Relaxed structures: F-43m ZnTe(110) on Fm-3m CsF(110)

1 cell of ZnTe(110) on 1 of CsF(110), with [1-10] along [1-10]; the film is strained by −2.2% and −2.2% in the plane and +1.7% along its normal. The learned potential PET-MAD placed the film on the substrate, for up to three pairs of terminations. DFT then relaxed up to 6 Å on each side of the interface, with the rest of the substrate held and the rest of the film rigid, and the same atoms of each slab alone.

The interface (9 Cs, 9 F, 9 Te and 9 Zn atoms), relaxed in r2SCAN+rVV10:
36
Lattice="4.2077 0 0 0 5.9507 0 0 0 50.4" pbc="T T F"
Cs 4.206 0.001 6.77
F 0.012 2.971 6.969
F 2.097 0.006 8.736
Cs 2.116 2.983 8.887
Cs 4.195 0 10.978
F 0.003 2.975 11.036
F 2.104 0 13.114
Cs 2.104 2.975 13.114
Cs 0 0 15.218
F 0 2.975 15.218
F 2.104 0 17.322
Cs 2.104 2.975 17.322
Cs 4.204 5.932 19.367
F 4.203 2.954 19.558
F 2.097 5.901 21.383
Cs 2.097 2.948 21.724
Cs 4.198 5.934 23.366
F 4.197 2.672 23.949
Zn 4.195 3.107 25.93
Te 2.092 4.582 25.957
Te 4.192 1.525 28.04
Zn 2.088 5.943 28.158
Zn 4.191 2.959 30.251
Te 2.088 4.489 30.314
Zn 2.089 0.004 32.469
Te 4.192 1.532 32.47
Zn 4.193 2.979 34.658
Te 2.089 4.508 34.658
Zn 2.089 0.004 36.846
Te 4.192 1.532 36.847
Zn 4.192 2.991 38.999
Te 2.087 4.528 39.054
Te 4.188 1.522 41.172
Zn 2.085 5.924 41.315
Zn 4.18 3.45 42.865
Te 2.078 4.683 43.624

The strained slab of F-43m ZnTe(110) alone (9 Te and 9 Zn atoms), relaxed in r2SCAN+rVV10:
18
Lattice="4.2077 0 0 0 5.9507 0 0 0 32" pbc="T T F"
Te 2.078 4.698 7.032
Zn 4.18 3.466 7.794
Zn 2.085 5.938 9.344
Te 4.187 1.538 9.488
Te 2.086 4.542 11.603
Zn 4.191 3.006 11.661
Zn 2.088 0.013 13.813
Te 4.192 1.542 13.813
Zn 4.192 2.989 16.002
Te 2.088 4.517 16.002
Zn 2.088 0.013 18.19
Te 4.192 1.542 18.191
Zn 4.191 3 20.343
Te 2.087 4.537 20.398
Te 4.187 1.531 22.515
Zn 2.084 5.934 22.658
Zn 4.18 3.459 24.209
Te 2.077 4.692 24.968
